Relaxed structures from a DFT study of the etch step (*O)3Si(CH3) + HF(g) + HF(g) → (*O)2SiF(CH3) + *OH + HF(g) (HF breaking the Si-O back bond, with a second HF as the proton's relay) on amorphous SiO2 with 4.1 Si-CH3 per nm²

They can include metastable forms, forms that only their symmetry keeps from distorting, and reference structures, such as a clean host or a free molecule. Many lattices were held, and may come from another functional. Learned potentials proposed many of the starting structures, and made any amorphous part.

A slab (6 C, 2 F, 26 H, 54 O and 29 Si atoms), relaxed in r2SCAN+rVV10 with the first 34 atoms held:
117
Lattice="12.0481 0 0 -0.1842 12.0409 0 0 0 27.5" pbc="T T F"
H 6.495 8.504 6
H 1.397 2.37 6.221
H 5.891 4.253 6.189
H 11.44 11.547 6.235
O 0.269 11.591 6.618
O 0.771 2.226 6.933
O 8.161 3.645 7.092
H 10.633 4.226 7.212
Si 6.606 3.958 7.436
Si 6.571 8.685 7.449
Si 0.771 0.764 7.654
O 7.192 10.182 7.743
H 2.94 4.14 7.884
Si 9.444 3.98 8.027
O 5.941 2.668 8.148
O 7.549 7.546 8.092
O 5.076 8.57 8.086
O 2.237 0.405 8.21
O 6.488 5.182 8.481
O 9.145 0.083 8.704
O 11.695 0.874 8.784
O 9.067 5.368 8.81
O 3.884 10.753 8.875
O 9.703 2.679 8.951
Si 7.654 6.183 8.968
Si 7.948 10.878 9
Si 3.326 0.06 9.347
Si 10.2 1.178 9.301
Si 4.285 9.267 9.312
O 8.806 9.659 9.647
O 2.968 8.441 9.835
O 6.863 11.426 10.101
O 5.329 9.28 10.562
O 2.308 11.819 10.685
Si 2.998 4.303 9.334
O 2.987 5.898 9.476
O 4.47 1.165 9.659
Si 5.357 2.519 9.668
O 4.367 3.746 9.988
O 1.779 3.624 10.167
O 7.335 6.453 10.53
Si 2.851 7.029 10.59
O 6.515 2.625 10.815
O 10.332 1.083 10.902
Si 9.224 9.493 11.204
O 1.417 6.818 11.327
O 10.702 10.057 11.44
O 11.708 3.27 11.579
O 4.147 7.025 11.581
Si 1.28 3.335 11.684
O 9.05 7.98 11.715
Si 7.101 11.458 11.712
O 9.019 3.143 11.82
Si 10.44 2.331 11.933
Si 4.982 8.395 11.915
Si 7.572 2.408 12.028
Si 7.712 7.094 11.961
Si 2.029 0.318 12.134
O 7.923 0.841 12.067
O 8.199 10.355 12.094
O 1.976 1.954 12.217
O 0.342 11.857 12.364
O 6.425 7.954 12.512
O 1.654 4.596 12.676
O 5.876 11.224 12.739
Si 1.167 6.156 12.792
O 3.97 9.243 12.85
Si 11.453 10.616 12.756
O 8.092 6.004 13.073
O 0.317 9.358 13.207
O 2.799 11.661 13.247
O 10.739 1.775 13.408
O 11.708 6.203 13.42
O 7.056 2.735 13.537
O 1.944 7.199 13.79
Si 3.387 10.305 13.934
O 10.407 11.201 13.867
H 10.409 4.326 14.166
H 8.935 3.453 14.297
Si 1.162 8.549 14.326
Si 5.996 11.196 14.404
Si 10.319 0.662 14.513
Si 8.563 5.831 14.629
H 7.11 9.083 14.666
H 8.32 10.362 14.692
O 8.757 0.979 14.846
C 9.493 4.251 14.755
O 6.206 0.679 14.921
Si 7.346 1.818 14.898
O 2.268 9.578 14.862
O 4.57 10.657 14.946
Si 11.366 6.611 14.997
O 9.751 6.961 15.027
C 7.32 10.093 15.026
H 6.28 5.483 15.406
O 0.065 8.02 15.39
H 6.767 7.163 15.625
C 7.107 6.127 15.717
H 0.354 0.703 15.796
H 9.755 3.983 15.778
H 0.025 4.354 15.774
C 11.34 0.824 16.028
H 7.302 10.078 16.12
C -0.05 5.357 16.193
H 9.4 7.96 16.197
H 11.202 1.8 16.5
C 7.128 2.761 16.458
H 6.121 3.186 16.482
H 0.951 5.675 16.501
H 7.84 3.555 16.661
H 11.07 0.055 16.757
H 7.327 5.935 16.769
H 11.374 5.319 17.09
F 9.213 8.366 17.054
H 7.188 2.035 17.275
H 9.296 6.983 17.913
F 9.382 6.078 18.168

A slab (6 C, 2 F, 26 H, 54 O and 29 Si atoms), relaxed in r2SCAN+rVV10 with the first 34 atoms held:
117
Lattice="12.0481 0 0 -0.1842 12.0409 0 0 0 27.5" pbc="T T F"
H 6.495 8.504 6
H 1.397 2.37 6.221
H 5.891 4.253 6.189
H 11.44 11.547 6.235
O 0.269 11.591 6.618
O 0.771 2.226 6.933
O 8.161 3.645 7.092
H 10.633 4.226 7.212
Si 6.606 3.958 7.436
Si 6.571 8.685 7.449
Si 0.771 0.764 7.654
O 7.192 10.182 7.743
H 2.94 4.14 7.884
Si 9.444 3.98 8.027
O 5.941 2.668 8.148
O 7.549 7.546 8.092
O 5.076 8.57 8.086
O 2.237 0.405 8.21
O 6.488 5.182 8.481
O 9.145 0.083 8.704
O 11.695 0.874 8.784
O 9.067 5.368 8.81
O 3.884 10.753 8.875
O 9.703 2.679 8.951
Si 7.654 6.183 8.968
Si 7.948 10.878 9
Si 3.326 0.06 9.347
Si 10.2 1.178 9.301
Si 4.285 9.267 9.312
O 8.806 9.659 9.647
O 2.968 8.441 9.835
O 6.863 11.426 10.101
O 5.329 9.28 10.562
O 2.308 11.819 10.685
Si 2.995 4.301 9.335
O 2.963 5.894 9.491
O 4.47 1.167 9.661
Si 5.357 2.522 9.668
O 4.372 3.754 9.985
O 1.786 3.59 10.155
O 7.303 6.456 10.518
Si 2.825 7.032 10.602
O 6.518 2.63 10.816
O 10.345 1.089 10.902
Si 9.222 9.487 11.207
O 1.394 6.82 11.344
O 10.706 10.019 11.478
O 11.713 3.293 11.577
O 4.132 7.031 11.582
Si 1.288 3.338 11.68
O 9.021 7.973 11.712
Si 7.108 11.468 11.711
O 9.032 3.155 11.812
Si 10.453 2.343 11.927
Si 7.678 7.096 11.941
Si 4.967 8.399 11.913
Si 7.585 2.422 12.023
Si 2.028 0.303 12.14
O 7.932 0.852 12.068
O 8.201 10.362 12.093
O 1.941 1.936 12.22
O 0.369 11.777 12.405
O 6.409 7.957 12.518
O 1.697 4.597 12.65
O 5.884 11.247 12.741
Si 1.185 6.155 12.829
O 3.981 9.266 12.848
Si 11.441 10.57 12.811
O 8.034 5.97 13.032
O 2.832 11.685 13.245
O 10.754 1.787 13.403
O 0.214 9.291 13.354
O 7.09 2.765 13.538
O 11.795 6.186 13.569
O 2.03 7.226 13.751
Si 3.397 10.321 13.934
O 10.383 11.213 13.88
H 10.466 4.385 14.095
H 9.013 3.504 14.388
Si 1.198 8.501 14.375
Si 6.002 11.221 14.402
Si 10.334 0.68 14.513
Si 8.623 5.885 14.541
H 7.135 9.122 14.616
C 9.591 4.344 14.744
O 9.854 7.077 14.714
H 8.333 10.41 14.718
O 2.274 9.599 14.85
O 6.222 0.705 14.923
O 8.778 1.018 14.861
Si 7.362 1.843 14.894
O 4.582 10.675 14.949
C 7.33 10.118 15.021
H 0.355 4.062 15.257
Si 11.579 6.444 15.287
H 9.6 7.824 15.308
O 0.272 7.894 15.55
H 1.611 5.227 15.629
H 6.459 5.592 15.621
H 6.936 7.288 15.652
H 0.378 0.702 15.781
H 9.911 4.153 15.77
C 0.563 4.971 15.824
C 7.306 6.267 15.77
C 11.368 0.845 16.02
H 7.287 10.064 16.113
C 7.153 2.81 16.441
H 11.255 1.833 16.475
H 6.154 3.253 16.463
H 7.884 3.596 16.615
H 11.091 0.092 16.762
H 7.664 6.157 16.797
F 10.751 6.459 16.808
H 0.464 4.759 16.889
F 9.522 8.589 16.86
H 10.064 7.837 17.102
H 7.212 2.104 17.274

A slab (6 C, 2 F, 26 H, 54 O and 29 Si atoms), relaxed in r2SCAN+rVV10 with the first 34 atoms held:
117
Lattice="12.0481 0 0 -0.1842 12.0409 0 0 0 27.5" pbc="T T F"
H 6.495 8.504 6
H 1.397 2.37 6.221
H 5.891 4.253 6.189
H 11.44 11.547 6.235
O 0.269 11.591 6.618
O 0.771 2.226 6.933
O 8.161 3.645 7.092
H 10.633 4.226 7.212
Si 6.606 3.958 7.436
Si 6.571 8.685 7.449
Si 0.771 0.764 7.654
O 7.192 10.182 7.743
H 2.94 4.14 7.884
Si 9.444 3.98 8.027
O 5.941 2.668 8.148
O 7.549 7.546 8.092
O 5.076 8.57 8.086
O 2.237 0.405 8.21
O 6.488 5.182 8.481
O 9.145 0.083 8.704
O 11.695 0.874 8.784
O 9.067 5.368 8.81
O 3.884 10.753 8.875
O 9.703 2.679 8.951
Si 7.654 6.183 8.968
Si 7.948 10.878 9
Si 3.326 0.06 9.347
Si 10.2 1.178 9.301
Si 4.285 9.267 9.312
O 8.806 9.659 9.647
O 2.968 8.441 9.835
O 6.863 11.426 10.101
O 5.329 9.28 10.562
O 2.308 11.819 10.685
Si 2.995 4.3 9.334
O 2.967 5.893 9.489
O 4.47 1.167 9.661
Si 5.357 2.522 9.668
O 4.372 3.753 9.986
O 1.786 3.588 10.152
O 7.304 6.455 10.518
Si 2.825 7.031 10.599
O 6.519 2.629 10.814
O 10.344 1.088 10.902
Si 9.221 9.488 11.208
O 1.391 6.819 11.334
O 10.704 10.023 11.481
O 11.713 3.292 11.575
O 4.131 7.031 11.582
Si 1.288 3.337 11.677
O 9.022 7.973 11.711
Si 7.107 11.469 11.711
O 9.031 3.155 11.81
Si 10.453 2.344 11.926
Si 7.679 7.097 11.941
Si 4.967 8.398 11.913
Si 7.585 2.422 12.021
Si 2.027 0.303 12.14
O 7.931 0.852 12.068
O 8.199 10.361 12.094
O 1.941 1.936 12.219
O 0.367 11.778 12.407
O 6.41 7.957 12.518
O 1.697 4.598 12.642
O 5.884 11.249 12.743
Si 1.181 6.155 12.819
O 3.982 9.265 12.849
Si 11.437 10.574 12.816
O 8.036 5.974 13.035
O 2.83 11.683 13.245
O 10.752 1.79 13.403
O 0.204 9.294 13.363
O 7.087 2.768 13.533
O 11.79 6.183 13.556
O 2.024 7.228 13.74
Si 3.395 10.319 13.935
O 10.379 11.22 13.883
H 10.47 4.384 14.094
H 9.007 3.513 14.369
Si 1.194 8.499 14.376
Si 5.999 11.225 14.405
Si 10.328 0.687 14.515
Si 8.628 5.89 14.543
H 7.129 9.126 14.633
C 9.59 4.344 14.739
O 9.858 7.081 14.716
H 8.33 10.412 14.724
O 2.272 9.596 14.849
O 6.217 0.711 14.922
O 8.772 1.026 14.862
Si 7.355 1.85 14.892
C 7.327 10.125 15.031
O 4.579 10.677 14.95
H 0.34 4.041 15.267
Si 11.592 6.427 15.276
H 9.609 7.817 15.323
H 1.638 5.187 15.53
H 6.452 5.618 15.605
O 0.276 7.88 15.551
H 6.97 7.302 15.686
H 0.368 0.714 15.791
H 9.901 4.139 15.764
C 0.598 4.963 15.792
C 7.314 6.268 15.776
C 11.356 0.853 16.025
H 7.284 10.079 16.123
C 7.142 2.826 16.433
H 6.152 3.288 16.439
H 11.237 1.838 16.483
H 7.886 3.597 16.614
H 11.078 0.097 16.765
H 7.664 6.121 16.801
F 10.762 6.404 16.79
H 0.555 4.782 16.866
F 9.516 8.528 16.918
H 10.062 7.772 17.131
H 7.175 2.121 17.27

A slab (6 C, 2 F, 26 H, 54 O and 29 Si atoms), relaxed in r2SCAN+rVV10 with the first 34 atoms held:
117
Lattice="12.0481 0 0 -0.1842 12.0409 0 0 0 27.5" pbc="T T F"
H 6.495 8.504 6
H 1.397 2.37 6.221
H 5.891 4.253 6.189
H 11.44 11.547 6.235
O 0.269 11.591 6.618
O 0.771 2.226 6.933
O 8.161 3.645 7.092
H 10.633 4.226 7.212
Si 6.606 3.958 7.436
Si 6.571 8.685 7.449
Si 0.771 0.764 7.654
O 7.192 10.182 7.743
H 2.94 4.14 7.884
Si 9.444 3.98 8.027
O 5.941 2.668 8.148
O 7.549 7.546 8.092
O 5.076 8.57 8.086
O 2.237 0.405 8.21
O 6.488 5.182 8.481
O 9.145 0.083 8.704
O 11.695 0.874 8.784
O 9.067 5.368 8.81
O 3.884 10.753 8.875
O 9.703 2.679 8.951
Si 7.654 6.183 8.968
Si 7.948 10.878 9
Si 3.326 0.06 9.347
Si 10.2 1.178 9.301
Si 4.285 9.267 9.312
O 8.806 9.659 9.647
O 2.968 8.441 9.835
O 6.863 11.426 10.101
O 5.329 9.28 10.562
O 2.308 11.819 10.685
Si 2.991 4.293 9.336
O 2.928 5.885 9.514
O 4.465 1.171 9.662
Si 5.359 2.524 9.669
O 4.372 3.758 9.984
O 1.788 3.558 10.145
O 7.257 6.483 10.493
Si 2.817 7.038 10.61
O 6.517 2.629 10.816
O 10.373 1.109 10.903
Si 9.225 9.457 11.21
O 1.383 6.814 11.379
O 10.72 9.962 11.523
O 11.714 3.338 11.591
O 4.119 7.039 11.594
Si 1.289 3.323 11.671
O 9.007 7.938 11.682
Si 7.128 11.466 11.711
O 9.029 3.159 11.813
Si 10.458 2.368 11.929
Si 7.656 7.072 11.935
Si 4.975 8.404 11.914
Si 7.585 2.424 12.024
Si 2.04 0.282 12.149
O 7.947 0.855 12.054
O 8.224 10.36 12.088
O 1.891 1.909 12.225
O 6.41 7.972 12.521
O 0.435 11.656 12.472
O 1.774 4.577 12.629
O 3.983 9.284 12.834
O 5.918 11.238 12.757
Si 1.282 6.127 12.86
Si 11.428 10.514 12.872
O 7.932 5.877 12.956
O 2.916 11.742 13.232
O 10.781 1.801 13.397
O 7.069 2.75 13.534
O 0.113 9.209 13.507
O 2.089 7.263 13.738
O -0.051 6.009 13.832
Si 3.447 10.365 13.915
O 10.382 11.229 13.899
H 10.348 4.644 14.212
H 8.96 3.618 14.306
Si 1.257 8.523 14.422
Si 6.046 11.215 14.418
Si 10.343 0.706 14.511
Si 8.332 5.939 14.552
O 9.152 7.357 14.72
H 7.132 9.098 14.723
H 8.363 10.356 14.714
C 9.432 4.47 14.778
O 2.285 9.682 14.812
O 6.246 0.698 14.936
O 8.791 1.043 14.853
Si 7.369 1.854 14.899
O 4.62 10.666 14.954
C 7.36 10.113 15.058
H 6.121 5.157 15.32
H 6.234 6.919 15.329
Si 0.2 6.234 15.463
H 8.973 7.896 15.5
H 2.383 5.113 15.616
C 6.777 5.997 15.562
O 0.555 7.809 15.703
H 0.392 0.764 15.773
H 9.687 4.221 15.806
H 1.048 3.995 15.914
C 11.38 0.892 16.015
C 1.409 5.011 16.101
H 7.339 10.129 16.153
F 10.955 6.062 16.397
H 11.247 1.883 16.458
C 7.143 2.773 16.472
H 6.103 3.1 16.553
H 7.789 3.63 16.633
H 6.969 5.985 16.638
H 11.119 0.144 16.768
H 10.167 7.459 17.113
H 1.548 5.132 17.178
H 7.317 2.052 17.278
F 9.557 8.121 17.369

A slab (6 C, 2 F, 26 H, 54 O and 29 Si atoms), relaxed in r2SCAN+rVV10 with the first 34 atoms held:
117
Lattice="12.0481 0 0 -0.1842 12.0409 0 0 0 27.5" pbc="T T F"
H 6.495 8.504 6
H 1.397 2.37 6.221
H 5.891 4.253 6.189
H 11.44 11.547 6.235
O 0.269 11.591 6.618
O 0.771 2.226 6.933
O 8.161 3.645 7.092
H 10.633 4.226 7.212
Si 6.606 3.958 7.436
Si 6.571 8.685 7.449
Si 0.771 0.764 7.654
O 7.192 10.182 7.743
H 2.94 4.14 7.884
Si 9.444 3.98 8.027
O 5.941 2.668 8.148
O 7.549 7.546 8.092
O 5.076 8.57 8.086
O 2.237 0.405 8.21
O 6.488 5.182 8.481
O 9.145 0.083 8.704
O 11.695 0.874 8.784
O 9.067 5.368 8.81
O 3.884 10.753 8.875
O 9.703 2.679 8.951
Si 7.654 6.183 8.968
Si 7.948 10.878 9
Si 3.326 0.06 9.347
Si 10.2 1.178 9.301
Si 4.285 9.267 9.312
O 8.806 9.659 9.647
O 2.968 8.441 9.835
O 6.863 11.426 10.101
O 5.329 9.28 10.562
O 2.308 11.819 10.685
Si 2.999 4.303 9.334
O 2.988 5.898 9.474
O 4.47 1.165 9.659
Si 5.358 2.519 9.669
O 4.368 3.747 9.987
O 1.78 3.626 10.168
O 7.336 6.451 10.53
Si 2.851 7.029 10.589
O 6.514 2.625 10.819
O 10.33 1.08 10.901
Si 9.224 9.492 11.204
O 1.418 6.818 11.326
O 10.704 10.054 11.436
O 11.708 3.266 11.576
O 4.147 7.025 11.579
Si 1.278 3.335 11.684
O 9.05 7.979 11.716
Si 7.101 11.456 11.712
O 9.019 3.141 11.821
Si 10.44 2.328 11.934
Si 4.982 8.395 11.915
Si 7.573 2.407 12.032
Si 7.713 7.092 11.962
Si 2.029 0.319 12.133
O 7.922 0.839 12.069
O 8.2 10.356 12.094
O 1.978 1.955 12.217
O 0.34 11.861 12.359
O 6.426 7.952 12.512
O 1.647 4.596 12.677
Si 11.456 10.615 12.75
O 5.878 11.221 12.74
Si 1.162 6.156 12.79
O 3.97 9.242 12.85
O 8.093 6.002 13.074
O 0.331 9.361 13.192
O 2.797 11.66 13.247
O 10.741 1.77 13.407
O 11.701 6.21 13.414
O 7.062 2.733 13.544
O 1.939 7.197 13.792
Si 3.387 10.304 13.933
O 10.411 11.193 13.864
H 10.421 4.322 14.165
H 8.962 3.426 14.314
Si 1.162 8.552 14.321
Si 5.998 11.192 14.405
Si 10.326 0.654 14.511
Si 8.565 5.813 14.629
H 7.111 9.076 14.671
H 8.321 10.355 14.702
O 8.764 0.971 14.848
C 9.507 4.242 14.757
O 6.213 0.675 14.922
Si 7.355 1.812 14.903
O 2.269 9.577 14.862
O 4.57 10.657 14.946
Si 11.367 6.616 14.993
O 9.748 6.946 15.038
C 7.318 10.087 15.031
H 6.28 5.458 15.38
O 0.055 8.032 15.38
H 6.77 7.131 15.643
C 7.105 6.093 15.715
H 0.369 0.688 15.783
H 9.774 3.996 15.784
H 0.043 4.365 15.772
C 11.356 0.812 16.022
H 7.293 10.073 16.125
C -0.022 5.372 16.184
H 9.392 7.864 16.267
H 11.224 1.788 16.496
C 7.144 2.752 16.466
H 6.156 3.222 16.476
H 0.986 5.691 16.466
H 7.888 3.51 16.692
H 11.089 0.043 16.751
H 7.312 5.874 16.764
H 11.422 5.336 17.095
F 9.203 8.215 17.148
H 7.156 2.017 17.277
H 9.271 6.796 17.944
F 9.337 5.88 18.169

A slab (6 C, 2 F, 26 H, 54 O and 29 Si atoms), relaxed in r2SCAN+rVV10 with the first 34 atoms held:
117
Lattice="12.0481 0 0 -0.1842 12.0409 0 0 0 27.5" pbc="T T F"
H 6.495 8.504 6
H 1.397 2.37 6.221
H 5.891 4.253 6.189
H 11.44 11.547 6.235
O 0.269 11.591 6.618
O 0.771 2.226 6.933
O 8.161 3.645 7.092
H 10.633 4.226 7.212
Si 6.606 3.958 7.436
Si 6.571 8.685 7.449
Si 0.771 0.764 7.654
O 7.192 10.182 7.743
H 2.94 4.14 7.884
Si 9.444 3.98 8.027
O 5.941 2.668 8.148
O 7.549 7.546 8.092
O 5.076 8.57 8.086
O 2.237 0.405 8.21
O 6.488 5.182 8.481
O 9.145 0.083 8.704
O 11.695 0.874 8.784
O 9.067 5.368 8.81
O 3.884 10.753 8.875
O 9.703 2.679 8.951
Si 7.654 6.183 8.968
Si 7.948 10.878 9
Si 3.326 0.06 9.347
Si 10.2 1.178 9.301
Si 4.285 9.267 9.312
O 8.806 9.659 9.647
O 2.968 8.441 9.835
O 6.863 11.426 10.101
O 5.329 9.28 10.562
O 2.308 11.819 10.685
Si 2.998 4.303 9.334
O 2.991 5.898 9.474
O 4.47 1.164 9.659
Si 5.358 2.519 9.668
O 4.367 3.745 9.988
O 1.779 3.626 10.169
O 7.335 6.455 10.529
Si 2.853 7.029 10.589
O 6.516 2.627 10.815
O 10.331 1.08 10.902
Si 9.225 9.494 11.204
O 1.42 6.817 11.325
O 10.704 10.057 11.435
O 11.709 3.264 11.581
O 4.148 7.025 11.581
Si 1.28 3.334 11.686
O 9.051 7.981 11.715
Si 7.101 11.456 11.713
O 9.021 3.14 11.823
Si 10.441 2.325 11.937
Si 4.984 8.395 11.916
Si 7.572 2.409 12.03
Si 7.713 7.093 11.96
Si 2.03 0.318 12.133
O 7.919 0.841 12.068
O 8.201 10.357 12.095
O 1.98 1.954 12.217
O 0.34 11.862 12.361
O 6.427 7.954 12.513
O 1.649 4.596 12.678
O 5.878 11.219 12.741
Si 1.163 6.156 12.788
Si 11.456 10.616 12.75
O 3.97 9.241 12.851
O 8.096 5.998 13.065
O 0.329 9.362 13.192
O 2.797 11.659 13.247
O 10.74 1.767 13.411
O 11.7 6.21 13.407
O 7.058 2.737 13.54
O 1.938 7.196 13.791
Si 3.386 10.303 13.934
O 10.41 11.193 13.865
H 10.418 4.319 14.159
H 8.956 3.428 14.306
Si 1.16 8.551 14.32
Si 5.994 11.196 14.406
Si 10.317 0.652 14.513
Si 8.564 5.813 14.621
H 7.104 9.083 14.699
H 8.318 10.358 14.703
O 8.753 0.968 14.84
C 9.504 4.24 14.751
O 6.201 0.682 14.918
Si 7.347 1.814 14.898
O 2.267 9.576 14.862
O 4.568 10.657 14.947
Si 11.365 6.614 14.985
O 9.746 6.946 15.028
C 7.317 10.098 15.042
H 6.275 5.458 15.37
O 0.052 8.03 15.377
H 6.766 7.132 15.627
C 7.101 6.093 15.702
H 0.344 0.692 15.809
H 9.772 3.99 15.778
H 0.045 4.362 15.753
C 11.328 0.806 16.035
H 7.299 10.1 16.136
C -0.025 5.366 16.172
H 9.396 7.9 16.232
H 11.183 1.777 16.516
C 7.141 2.751 16.463
H 6.143 3.197 16.489
H 0.981 5.688 16.458
H 7.87 3.528 16.675
H 11.057 0.029 16.756
H 7.31 5.88 16.752
H 11.417 5.325 17.081
F 9.213 8.277 17.103
H 7.184 2.017 17.274
H 9.296 6.875 17.925
F 9.368 5.962 18.158

A slab (6 C, 2 F, 26 H, 54 O and 29 Si atoms), relaxed in r2SCAN+rVV10 with the first 34 atoms held:
117
Lattice="12.0481 0 0 -0.1842 12.0409 0 0 0 27.5" pbc="T T F"
H 6.495 8.504 6
H 1.397 2.37 6.221
H 5.891 4.253 6.189
H 11.44 11.547 6.235
O 0.269 11.591 6.618
O 0.771 2.226 6.933
O 8.161 3.645 7.092
H 10.633 4.226 7.212
Si 6.606 3.958 7.436
Si 6.571 8.685 7.449
Si 0.771 0.764 7.654
O 7.192 10.182 7.743
H 2.94 4.14 7.884
Si 9.444 3.98 8.027
O 5.941 2.668 8.148
O 7.549 7.546 8.092
O 5.076 8.57 8.086
O 2.237 0.405 8.21
O 6.488 5.182 8.481
O 9.145 0.083 8.704
O 11.695 0.874 8.784
O 9.067 5.368 8.81
O 3.884 10.753 8.875
O 9.703 2.679 8.951
Si 7.654 6.183 8.968
Si 7.948 10.878 9
Si 3.326 0.06 9.347
Si 10.2 1.178 9.301
Si 4.285 9.267 9.312
O 8.806 9.659 9.647
O 2.968 8.441 9.835
O 6.863 11.426 10.101
O 5.329 9.28 10.562
O 2.308 11.819 10.685
Si 3.014 4.317 9.328
O 3.038 5.913 9.452
O 4.471 1.162 9.658
Si 5.361 2.514 9.667
O 4.363 3.735 9.993
O 1.775 3.685 10.173
O 7.332 6.455 10.529
Si 2.872 7.024 10.583
O 6.517 2.623 10.81
O 10.346 1.096 10.901
Si 9.224 9.489 11.206
O 1.439 6.749 11.311
O 10.701 10.06 11.444
O 11.705 3.295 11.579
O 4.152 7.03 11.588
Si 1.271 3.333 11.666
O 9.05 7.975 11.711
Si 7.108 11.459 11.713
O 9.015 3.151 11.816
Si 10.436 2.344 11.934
Si 4.987 8.404 11.92
Si 7.571 2.409 12.028
Si 7.709 7.091 11.966
Si 2.032 0.317 12.134
O 7.936 0.843 12.054
O 8.203 10.356 12.096
O 1.975 1.961 12.194
O 0.345 11.863 12.364
O 6.43 7.969 12.512
O 1.676 4.57 12.727
O 5.887 11.23 12.743
Si 1.178 6.169 12.804
O 3.968 9.257 12.842
Si 11.453 10.622 12.759
O 8.061 6 13.08
O 0.324 9.364 13.199
O 2.809 11.677 13.247
O 10.75 1.791 13.405
O 11.739 6.187 13.444
O 7.042 2.728 13.529
O 1.969 7.221 13.769
Si 3.395 10.317 13.933
O 10.415 11.218 13.871
H 2.136 3.904 14.132
H 10.387 4.329 14.158
H 8.896 3.477 14.277
Si 1.171 8.561 14.324
Si 6.008 11.2 14.409
Si 10.321 0.681 14.512
Si 8.568 5.865 14.639
C 9.469 4.259 14.746
H 7.149 9.092 14.677
H 8.337 10.385 14.738
O 8.758 0.995 14.836
O 6.211 0.681 14.927
Si 7.341 1.829 14.901
O 2.272 9.597 14.858
O 4.58 10.656 14.945
F 2.317 3.504 14.982
Si 11.332 6.642 15.01
O 9.748 6.976 14.978
C 7.332 10.104 15.044
O 0.088 8.027 15.388
H 6.307 5.486 15.558
H 6.774 7.182 15.636
H 0.354 0.749 15.799
H 9.733 3.96 15.76
H 3.513 4.21 15.835
C 7.141 6.16 15.763
H 11.976 4.379 15.868
C 11.338 0.86 16.028
H 7.281 10.085 16.137
C 11.938 5.402 16.242
F 4.191 4.65 16.314
H 11.193 1.841 16.488
C 7.115 2.774 16.454
H 6.121 3.232 16.461
H 0.903 5.686 16.542
H 7.847 3.548 16.662
H 11.075 0.097 16.767
H 7.421 6.042 16.814
H 11.32 5.414 17.145
H 7.145 2.046 17.272

A slab (6 C, 2 F, 26 H, 54 O and 29 Si atoms), relaxed in r2SCAN+rVV10 with the first 34 atoms held:
117
Lattice="12.0481 0 0 -0.1842 12.0409 0 0 0 27.5" pbc="T T F"
H 6.495 8.504 6
H 1.397 2.37 6.221
H 5.891 4.253 6.189
H 11.44 11.547 6.235
O 0.269 11.591 6.618
O 0.771 2.226 6.933
O 8.161 3.645 7.092
H 10.633 4.226 7.212
Si 6.606 3.958 7.436
Si 6.571 8.685 7.449
Si 0.771 0.764 7.654
O 7.192 10.182 7.743
H 2.94 4.14 7.884
Si 9.444 3.98 8.027
O 5.941 2.668 8.148
O 7.549 7.546 8.092
O 5.076 8.57 8.086
O 2.237 0.405 8.21
O 6.488 5.182 8.481
O 9.145 0.083 8.704
O 11.695 0.874 8.784
O 9.067 5.368 8.81
O 3.884 10.753 8.875
O 9.703 2.679 8.951
Si 7.654 6.183 8.968
Si 7.948 10.878 9
Si 3.326 0.06 9.347
Si 10.2 1.178 9.301
Si 4.285 9.267 9.312
O 8.806 9.659 9.647
O 2.968 8.441 9.835
O 6.863 11.426 10.101
O 5.329 9.28 10.562
O 2.308 11.819 10.685
Si 2.998 4.303 9.334
O 2.986 5.898 9.475
O 4.469 1.165 9.659
Si 5.358 2.519 9.668
O 4.368 3.748 9.987
O 1.78 3.624 10.168
O 7.335 6.452 10.53
Si 2.85 7.029 10.59
O 6.514 2.625 10.817
O 10.331 1.082 10.901
Si 9.224 9.492 11.204
O 1.418 6.817 11.33
O 10.703 10.054 11.439
O 11.708 3.269 11.577
O 4.147 7.026 11.579
Si 1.28 3.335 11.684
O 9.049 7.98 11.716
Si 7.102 11.457 11.712
O 9.019 3.143 11.82
Si 10.44 2.33 11.932
Si 4.982 8.395 11.915
Si 7.572 2.409 12.031
Si 7.712 7.092 11.962
Si 2.029 0.318 12.134
O 7.921 0.841 12.068
O 8.201 10.357 12.094
O 1.976 1.953 12.217
O 0.341 11.857 12.361
O 6.425 7.953 12.513
O 1.653 4.594 12.677
O 5.878 11.221 12.74
Si 1.167 6.154 12.796
Si 11.455 10.614 12.754
O 3.971 9.243 12.851
O 8.092 6.002 13.073
O 0.324 9.358 13.2
O 2.798 11.661 13.248
O 10.74 1.772 13.406
O 11.709 6.2 13.428
O 7.061 2.735 13.542
O 1.943 7.198 13.794
Si 3.388 10.305 13.934
O 10.412 11.197 13.868
H 10.422 4.322 14.169
H 8.954 3.438 14.305
Si 1.163 8.551 14.325
Si 5.998 11.194 14.404
Si 10.324 0.659 14.512
Si 8.566 5.821 14.628
H 7.105 9.077 14.685
H 8.319 10.352 14.692
O 8.762 0.974 14.848
C 9.505 4.246 14.756
O 6.211 0.678 14.92
Si 7.352 1.814 14.901
O 2.269 9.579 14.863
O 4.57 10.659 14.947
Si 11.366 6.615 15.003
O 9.749 6.956 15.031
C 7.319 10.091 15.032
H 6.289 5.454 15.405
O 0.061 8.027 15.388
H 6.768 7.134 15.646
C 7.113 6.098 15.722
H 0.367 0.715 15.782
H 9.765 3.989 15.782
H 0.017 4.365 15.81
C 11.353 0.828 16.021
H 7.305 10.088 16.126
C -0.05 5.375 16.214
H 9.392 7.929 16.218
H 11.212 1.804 16.493
C 7.139 2.753 16.464
H 6.14 3.196 16.487
H 0.954 5.692 16.511
H 7.865 3.532 16.677
H 11.094 0.059 16.754
H 7.337 5.892 16.771
H 11.378 5.352 17.114
F 9.201 8.319 17.081
H 7.182 2.021 17.277
H 9.261 6.932 17.931
F 9.326 6.025 18.188
